Relaxed surfaces of Ti8CO4 (P-4m2)

Miller indices refer to the conventional cell with roughly a = 4.2 Å, c = 8.5 Å. A slab's termination, or an adsorbate's site, needn't be the most stable one. Unless it was free, the lattice is the bulk crystal's, which may come from another functional.

A (100) slab (2 C, 8 O and 16 Ti atoms), relaxed in RPBE with the first 13 atoms held:
26
Lattice="4.2808 0 0 0 8.4937 0 0 0 21.1212" pbc="T T F"
O 2.14 2.14 5.934
C 0 8.435 5.94
Ti 2.14 0.102 6.217
Ti 0 2.03 6.188
Ti 2.14 4.171 6.233
Ti 0 6.377 6.182
O 2.14 0 8.24
Ti 2.14 2.177 8.24
O 2.14 4.247 8.24
Ti 0 4.253 8.24
Ti 2.14 6.317 8.24
O 0 6.359 8.24
Ti 0 8.455 8.24
O 2.14 2.154 10.302
C 0 0.009 10.352
Ti 2.14 0.05 10.393
Ti 0 2.151 10.405
Ti 2.14 4.276 10.416
Ti 0 6.376 10.395
Ti 2.14 2.25 12.338
Ti 0 4.357 12.346
Ti 0 0.009 12.358
Ti 2.14 6.354 12.4
O 2.14 0.095 12.659
O 2.14 4.285 12.712
O 0 6.433 12.73

A (100) slab (2 C, 8 O and 16 Ti atoms), relaxed in RPBE with the first 13 atoms held:
26
Lattice="4.2808 0 0 0 8.4937 0 0 0 21.1212" pbc="T T F"
O 2.14 4.273 5.931
O 0 6.413 5.905
O 2.14 0.068 5.953
Ti 2.14 2.234 6.245
Ti 2.14 6.336 6.24
Ti 0 8.484 6.243
Ti 0 4.342 6.301
C 0 0 8.24
Ti 2.14 0.038 8.24
Ti 0 2.104 8.24
O 2.14 2.134 8.24
Ti 2.14 4.241 8.24
Ti 0 6.389 8.24
O 2.14 4.198 10.305
Ti 0 0.019 10.39
Ti 2.14 2.118 10.442
Ti 0 4.211 10.404
Ti 2.14 6.267 10.385
O 0 6.367 10.362
O 2.14 8.412 10.368
Ti 2.14 0.063 12.402
Ti 2.14 4.133 12.356
Ti 0 6.338 12.415
Ti 0 1.982 12.46
O 2.14 2.116 12.713
C 0 8.395 12.694

A (100) slab with H added as an adsorbate (4 C, 1 H, 16 O and 32 Ti atoms), relaxed in RPBE with the first 26 atoms held:
53
Lattice="-8.5617 0 0 -4.2808 -8.4937 0 0 0 21.1212" pbc="T T F"
O -6.421 -4.221 5.931
O -2.14 -4.221 5.931
O -8.562 -2.081 5.905
O -4.281 -2.081 5.905
O -10.702 -8.426 5.953
O -6.421 -8.426 5.953
Ti -10.702 -6.259 6.245
Ti -6.421 -6.259 6.245
Ti -6.421 -2.158 6.24
Ti -2.14 -2.158 6.24
Ti -8.562 -0.01 6.243
Ti -4.281 -0.01 6.243
Ti -8.562 -4.152 6.301
Ti -4.281 -4.152 6.301
Ti -10.702 -8.455 8.24
Ti -6.421 -8.455 8.24
O -10.702 -6.359 8.24
Ti -8.562 -6.389 8.24
O -6.421 -6.359 8.24
Ti -4.281 -6.389 8.24
Ti -10.702 -4.253 8.24
Ti -6.421 -4.253 8.24
Ti -8.562 -2.104 8.24
Ti -4.281 -2.104 8.24
C -4.281 0 8.24
C 0 0 8.24
O -10.691 -4.288 10.303
O -6.405 -4.321 10.343
Ti -8.568 -8.479 10.387
Ti -4.283 -8.469 10.383
Ti -10.707 -6.364 10.434
Ti -6.433 -6.385 10.419
Ti -8.55 -4.255 10.372
Ti -4.284 -4.285 10.401
Ti -6.441 -2.245 10.38
Ti -2.146 -2.223 10.36
O -8.577 -2.107 10.384
O -4.295 -2.128 10.361
O -6.421 -0.083 10.36
O -2.137 -0.085 10.367
Ti -10.71 -4.349 12.338
Ti -10.713 -8.397 12.378
Ti -6.435 -8.423 12.397
Ti -8.565 -6.512 12.425
Ti -4.302 -6.494 12.45
Ti -6.542 -4.296 12.41
Ti -4.259 -2.153 12.398
Ti -8.492 -2.162 12.458
O -6.441 -6.358 12.673
O -10.711 -6.348 12.701
C -8.565 -0.082 12.677
C -4.292 -0.098 12.682
H -7.428 -3.193 13.659

A (100) slab with H added as an adsorbate (4 C, 1 H, 16 O and 32 Ti atoms), relaxed in RPBE with the first 26 atoms held:
53
Lattice="-8.5617 0 0 -4.2808 -8.4937 0 0 0 21.1212" pbc="T T F"
O -6.421 -4.221 5.931
O -2.14 -4.221 5.931
O -8.562 -2.081 5.905
O -4.281 -2.081 5.905
O -10.702 -8.426 5.953
O -6.421 -8.426 5.953
Ti -10.702 -6.259 6.245
Ti -6.421 -6.259 6.245
Ti -6.421 -2.158 6.24
Ti -2.14 -2.158 6.24
Ti -8.562 -0.01 6.243
Ti -4.281 -0.01 6.243
Ti -8.562 -4.152 6.301
Ti -4.281 -4.152 6.301
Ti -10.702 -8.455 8.24
Ti -6.421 -8.455 8.24
O -10.702 -6.359 8.24
Ti -8.562 -6.389 8.24
O -6.421 -6.359 8.24
Ti -4.281 -6.389 8.24
Ti -10.702 -4.253 8.24
Ti -6.421 -4.253 8.24
Ti -8.562 -2.104 8.24
Ti -4.281 -2.104 8.24
C -4.281 0 8.24
C 0 0 8.24
O -10.702 -4.298 10.311
O -6.421 -4.303 10.306
Ti -8.567 -8.472 10.386
Ti -4.275 -8.472 10.386
Ti -10.702 -6.376 10.443
Ti -6.421 -6.381 10.442
Ti -8.556 -4.29 10.395
Ti -4.287 -4.29 10.395
Ti -6.421 -2.237 10.382
Ti -2.14 -2.228 10.386
O -8.565 -2.129 10.365
O -4.277 -2.129 10.365
O -6.421 -0.092 10.374
O -2.14 -0.084 10.364
Ti -10.702 -8.432 12.407
Ti -6.421 -8.422 12.395
Ti -10.702 -4.364 12.366
Ti -6.421 -4.36 12.353
Ti -8.567 -2.168 12.419
Ti -4.275 -2.168 12.419
H -2.14 -2.222 12.413
Ti -8.563 -6.517 12.469
Ti -4.28 -6.517 12.469
O -10.702 -6.375 12.717
O -6.421 -6.372 12.712
C -8.563 -0.098 12.694
C -4.279 -0.098 12.694

A (100) slab with H added as an adsorbate (4 C, 1 H, 16 O and 32 Ti atoms), relaxed in RPBE with the first 26 atoms held:
53
Lattice="-8.5617 0 0 -4.2808 -8.4937 0 0 0 21.1212" pbc="T T F"
O -6.421 -4.221 5.931
O -2.14 -4.221 5.931
O -8.562 -2.081 5.905
O -4.281 -2.081 5.905
O -10.702 -8.426 5.953
O -6.421 -8.426 5.953
Ti -10.702 -6.259 6.245
Ti -6.421 -6.259 6.245
Ti -6.421 -2.158 6.24
Ti -2.14 -2.158 6.24
Ti -8.562 -0.01 6.243
Ti -4.281 -0.01 6.243
Ti -8.562 -4.152 6.301
Ti -4.281 -4.152 6.301
Ti -10.702 -8.455 8.24
Ti -6.421 -8.455 8.24
O -10.702 -6.359 8.24
Ti -8.562 -6.389 8.24
O -6.421 -6.359 8.24
Ti -4.281 -6.389 8.24
Ti -10.702 -4.253 8.24
Ti -6.421 -4.253 8.24
Ti -8.562 -2.104 8.24
Ti -4.281 -2.104 8.24
C -4.281 0 8.24
C 0 0 8.24
O -10.702 -4.289 10.323
O -6.421 -4.32 10.31
Ti -6.421 -2.237 10.336
O -6.421 -0.066 10.34
Ti -8.563 -8.472 10.387
Ti -4.279 -8.472 10.387
Ti -6.421 -6.401 10.419
Ti -10.702 -6.35 10.436
Ti -8.555 -4.267 10.389
Ti -4.288 -4.267 10.389
Ti -2.14 -2.241 10.383
O -8.551 -2.115 10.386
O -4.292 -2.115 10.386
O -2.14 -0.112 10.395
Ti -10.702 -8.363 12.355
Ti -6.421 -8.44 12.42
Ti -8.559 -6.499 12.448
Ti -4.284 -6.499 12.448
Ti -6.421 -4.373 12.364
Ti -10.702 -4.31 12.368
Ti -8.358 -2.163 12.446
Ti -4.484 -2.163 12.446
O -6.421 -6.396 12.697
O -10.702 -6.314 12.712
C -8.543 -0.089 12.676
C -4.3 -0.089 12.676
H -6.421 -2.648 13.292

A (100) slab with N added as an adsorbate (4 C, 1 N, 16 O and 32 Ti atoms), relaxed in RPBE with the first 26 atoms held:
53
Lattice="-8.5617 0 0 -4.2808 -8.4937 0 0 0 21.1212" pbc="T T F"
O -6.421 -4.221 5.931
O -2.14 -4.221 5.931
O -8.562 -2.081 5.905
O -4.281 -2.081 5.905
O -10.702 -8.426 5.953
O -6.421 -8.426 5.953
Ti -10.702 -6.259 6.245
Ti -6.421 -6.259 6.245
Ti -6.421 -2.158 6.24
Ti -2.14 -2.158 6.24
Ti -8.562 -0.01 6.243
Ti -4.281 -0.01 6.243
Ti -8.562 -4.152 6.301
Ti -4.281 -4.152 6.301
Ti -10.702 -8.455 8.24
Ti -6.421 -8.455 8.24
O -10.702 -6.359 8.24
Ti -8.562 -6.389 8.24
O -6.421 -6.359 8.24
Ti -4.281 -6.389 8.24
Ti -10.702 -4.253 8.24
Ti -6.421 -4.253 8.24
Ti -8.562 -2.104 8.24
Ti -4.281 -2.104 8.24
C -4.281 0 8.24
C 0 0 8.24
O -10.702 -4.293 10.302
O -6.421 -4.312 10.305
Ti -8.568 -8.446 10.383
Ti -4.275 -8.446 10.383
Ti -10.702 -6.382 10.427
Ti -6.421 -6.396 10.433
Ti -8.539 -4.306 10.383
Ti -4.303 -4.306 10.383
Ti -6.421 -2.246 10.367
Ti -2.14 -2.223 10.437
O -8.571 -2.125 10.364
O -4.271 -2.125 10.364
O -6.421 -0.105 10.375
O -2.141 -0.094 10.388
Ti -10.702 -4.331 12.341
Ti -10.702 -8.408 12.401
Ti -8.54 -6.513 12.433
Ti -4.302 -6.513 12.433
Ti -6.421 -4.372 12.351
Ti -8.657 -2.127 12.417
Ti -4.185 -2.127 12.416
Ti -2.14 -0.093 12.449
N -2.14 -2.228 12.623
O -10.702 -6.361 12.68
O -6.421 -6.4 12.705
C -8.54 -0.091 12.672
C -4.303 -0.091 12.672

A (100) slab with N added as an adsorbate (4 C, 1 N, 16 O and 32 Ti atoms), relaxed in RPBE with the first 26 atoms held:
53
Lattice="-8.5617 0 0 -4.2808 -8.4937 0 0 0 21.1212" pbc="T T F"
O -10.702 -6.354 5.934
O -6.421 -6.354 5.934
C -8.562 -0.059 5.94
C -4.281 -0.059 5.94
Ti -10.702 -8.391 6.217
Ti -6.421 -8.391 6.217
Ti -8.562 -6.464 6.188
Ti -4.281 -6.464 6.188
Ti -10.702 -4.322 6.233
Ti -6.421 -4.322 6.233
Ti -8.562 -2.116 6.182
Ti -4.281 -2.116 6.182
Ti -10.702 -6.317 8.24
Ti -6.421 -6.317 8.24
Ti -8.562 -4.241 8.24
O -6.421 -4.247 8.24
Ti -4.281 -4.241 8.24
O -2.14 -4.247 8.24
Ti -6.421 -2.177 8.24
Ti -2.14 -2.177 8.24
O -8.562 -2.134 8.24
O -4.281 -2.134 8.24
Ti -8.562 -0.038 8.24
O -6.421 0 8.24
Ti -4.281 -0.038 8.24
O -2.14 0 8.24
C -8.562 -8.473 10.347
O -10.709 -6.346 10.317
O -6.414 -6.346 10.317
Ti -10.686 -8.473 10.37
Ti -6.437 -8.473 10.37
C -4.281 -8.459 10.368
Ti -8.562 -6.33 10.37
Ti -4.281 -6.339 10.412
Ti -6.422 -4.21 10.404
Ti -2.14 -4.209 10.403
Ti -8.562 -2.094 10.397
Ti -4.281 -2.121 10.392
Ti -10.818 -6.236 12.346
Ti -6.303 -6.236 12.347
Ti -8.562 -4.147 12.295
Ti -6.416 -2.135 12.35
Ti -2.146 -2.134 12.35
Ti -4.28 -0.013 12.345
Ti -4.281 -8.415 12.376
Ti -4.281 -4.207 12.394
O -10.692 -8.447 12.629
O -6.431 -8.447 12.629
N -4.28 -6.319 12.645
O -6.443 -4.191 12.702
O -2.119 -4.19 12.702
O -8.562 -2.053 12.688
O -4.281 -2.09 12.734

A (001) slab (2 C, 8 O and 16 Ti atoms), relaxed in r2SCAN with the first 13 atoms held:
26
Lattice="4.2298 0 0 0 4.2298 0 0 0 29.4044" pbc="T T F"
C 0 0 11.538
Ti 2.115 0 11.511
O 2.115 2.115 11.538
Ti 0 2.115 11.565
Ti 0 0 13.629
O 0 2.115 13.638
Ti 2.115 2.115 13.684
Ti 2.115 0 15.72
Ti 0 2.115 15.726
O 2.115 2.115 15.723
Ti 0 0 17.817
O 2.115 0 17.808
Ti 2.115 2.115 17.762
O 2.115 2.115 7.136
Ti 2.115 0 7.483
Ti 0 2.115 7.489
Ti 2.115 2.115 9.316
Ti 0 0 9.411
O 2.115 0 9.482
O 2.115 2.115 19.846
C 0 0 19.893
Ti 2.115 0 19.925
Ti 0 2.115 20.015
Ti 0 0 21.923
Ti 2.115 2.115 21.895
O 0 2.115 22.198

A (001) slab (2 C, 8 O and 16 Ti atoms), relaxed in r2SCAN with the first 13 atoms held:
26
Lattice="4.2298 0 0 0 4.2298 0 0 0 29.3768" pbc="T T F"
Ti 0 0 11.538
O 2.115 0 11.529
Ti 2.115 2.115 11.483
C 0 0 13.629
Ti 2.115 0 13.602
O 2.115 2.115 13.629
Ti 0 2.115 13.656
Ti 0 0 15.72
O 0 2.115 15.729
Ti 2.115 2.115 15.775
Ti 2.115 0 17.812
Ti 0 2.115 17.817
O 2.115 2.115 17.814
O 0 2.115 7.141
Ti 0 0 7.502
Ti 2.115 2.115 7.507
Ti 0 2.115 9.337
Ti 2.115 0 9.378
O 2.115 2.115 9.5
Ti 0 0 19.92
O 2.115 0 19.892
Ti 2.115 2.115 19.858
Ti 2.115 0 21.891
Ti 0 2.115 21.912
O 2.115 2.115 22.023
C 0 0 22.184

A (100) slab (3 C, 12 O and 24 Ti atoms), relaxed in r2SCAN with the first 13 atoms held:
39
Lattice="4.2298 0 0 0 8.3704 0 0 0 25.2745" pbc="T T F"
C 0 0 11.58
Ti 2.115 0.027 11.58
Ti 0 2.091 11.58
O 2.115 2.1 11.58
Ti 2.115 4.188 11.58
Ti 0 6.279 11.58
O 2.115 0 13.695
Ti 2.115 2.146 13.695
Ti 0 4.183 13.695
O 2.115 4.185 13.695
Ti 2.115 6.224 13.695
O 0 6.27 13.695
Ti 0 8.343 13.695
O 2.115 2.094 7.174
C 0 8.285 7.151
Ti 0 1.979 7.407
Ti 0 6.242 7.432
Ti 2.115 0.066 7.455
Ti 2.115 4.089 7.501
Ti 0 0.053 9.431
Ti 2.115 2.1 9.418
Ti 0 4.162 9.424
Ti 2.115 6.185 9.433
O 2.115 4.151 9.539
O 0 6.293 9.469
O 2.115 8.302 9.481
O 2.115 2.109 15.736
C 0 0.009 15.782
Ti 2.115 0.031 15.822
Ti 0 2.134 15.824
Ti 2.115 4.209 15.836
Ti 0 6.271 15.818
Ti 2.115 2.211 17.74
Ti 0 0.025 17.775
Ti 0 4.282 17.751
Ti 2.115 6.275 17.799
O 2.115 0.085 18.055
O 2.115 4.228 18.094
O 0 6.343 18.113

A (201) slab (6 C, 24 O and 48 Ti atoms), relaxed in r2SCAN with the first 33 atoms held:
78
Lattice="4.2298 0 0 0 17.267 0 0 0 27.5151" pbc="T T F"
Ti 2.115 13.632 11.438
O 0 13.676 11.449
Ti 0 5.052 11.451
C 0 7.079 11.963
Ti 2.115 7.106 11.97
Ti 0 15.686 11.957
O 2.115 15.713 11.963
Ti 2.115 0.526 12.489
Ti 0 9.107 12.476
O 2.115 9.115 12.478
Ti 0 2.501 12.988
O 2.115 2.503 12.988
Ti 2.115 11.14 12.989
O 0 4.525 13.499
Ti 2.115 4.481 13.488
Ti 0 13.167 13.501
Ti 0 6.535 14.007
O 2.115 6.561 14.014
C 0 15.195 14.014
Ti 2.115 15.221 14.02
Ti 2.115 8.642 14.539
Ti 0 17.222 14.526
O 2.115 17.231 14.528
Ti 2.115 1.988 15.04
Ti 0 10.616 15.038
O 2.115 10.619 15.039
O 0 12.64 15.55
Ti 2.115 12.596 15.538
Ti 0 4.015 15.552
C 0 6.043 16.064
Ti 2.115 6.07 16.071
Ti 0 14.65 16.057
O 2.115 14.677 16.064
Ti 0 6.396 7.358
C 0 8.259 7.671
Ti 2.115 8.261 8.017
O 2.115 10.289 8.223
Ti 0 10.182 8.475
Ti 2.115 1.721 8.665
O 2.115 3.631 8.819
Ti 2.115 12.107 9.044
Ti 0 3.521 9.199
O 0 5.606 9.208
Ti 2.115 5.532 9.45
Ti 0 14.111 9.474
C 0 16.169 9.649
O 2.115 7.643 9.942
Ti 0 7.656 9.874
Ti 2.115 16.127 9.985
Ti 0 0.862 10.389
Ti 2.115 9.705 10.413
O 2.115 0.9 10.468
Ti 2.115 2.964 10.946
Ti 0 11.633 10.925
O 2.115 11.658 11.029
O 2.115 8.08 16.484
Ti 0 8.089 16.596
Ti 2.115 16.795 16.584
O 2.115 1.59 17.032
Ti 0 1.631 17.135
Ti 2.115 10.064 17.077
Ti 0 12.063 17.6
O 0 3.63 17.695
Ti 2.115 3.556 17.66
Ti 0 5.643 18.005
C 0 14.162 18.142
Ti 2.115 14.225 18.176
O 2.115 5.568 18.296
Ti 0 16.262 18.359
Ti 2.115 7.632 18.455
O 2.115 16.194 18.738
Ti 2.115 0.87 18.868
Ti 0 9.559 18.958
O 2.115 9.449 19.29
Ti 2.115 11.484 19.464
O 0 11.411 19.803
Ti 0 13.359 19.954
O 2.115 13.389 20.192
